Relaxed point defects in TaTe4 (P4/ncc)

Each is one defect in a periodic cell, named by the atoms that it adds and removes. Nearby atoms may have rearranged, and its site needn't be the most stable one. Unless it was free, the lattice is the bulk crystal's, which may come from another functional.

One interstitial H atom (HTa12Te48), relaxed in r2SCAN with the lattice free:
61
Lattice="9.4035 0.0111 -0.0027 0.0111 9.3617 -0.0019 -0.006 -0.004 20.8375" pbc="T T T"
Te 9.299 7.909 0.032
Te 6.201 9.253 0.048
Te 7.946 4.835 0.063
Te 4.864 6.172 0.067
Ta 2.332 2.312 1.386
Ta 7.106 7.06 1.758
Te 0.336 3.33 3.45
H 7.519 3.701 3.39
Te 6.222 4.872 3.413
Te 9.374 6.31 3.424
Te 4.85 7.842 3.427
Te 7.91 9.325 3.417
Te 1.459 0.354 3.454
Te 4.33 1.458 3.455
Te 3.087 4.215 3.463
Ta 7.112 7.063 4.912
Ta 2.319 2.308 5.53
Te 7.964 5.05 6.943
Te 5.081 6.125 6.941
Te 3.167 0.072 6.997
Te 0.074 1.529 7.012
Te 4.598 3.146 6.97
Te 1.538 4.586 6.987
Te 9.065 7.95 6.97
Te 6.166 9.018 6.957
Ta 2.351 2.334 8.646
Ta 7.064 7.027 8.997
Te 4.568 1.47 10.344
Te 3.232 4.549 10.341
Te 1.478 0.125 10.35
Te 0.14 3.208 10.351
Te 6.183 4.812 10.477
Te 9.277 6.155 10.483
Te 4.847 7.895 10.479
Te 7.94 9.238 10.486
Ta 2.356 2.339 11.832
Ta 7.061 7.023 12.172
Te 7.871 4.769 13.836
Te 4.803 6.221 13.837
Te 9.32 7.827 13.836
Te 6.253 9.279 13.835
Te 3.262 0.356 13.876
Te 0.369 1.425 13.877
Te 4.344 3.253 13.874
Te 1.45 4.321 13.876
Ta 7.062 7.024 15.313
Ta 2.358 2.339 15.922
Te 1.546 0.083 17.397
Te 4.616 1.544 17.401
Te 0.1 3.139 17.398
Te 3.171 4.593 17.403
Te 6.155 5.041 17.366
Te 9.048 6.118 17.358
Te 5.078 7.938 17.363
Te 7.972 9.012 17.355
Ta 2.357 2.336 19.068
Ta 7.065 7.031 19.401
Te 3.238 0.114 20.745
Te 0.122 1.456 20.733
Te 4.56 3.219 20.776
Te 1.486 4.544 20.756
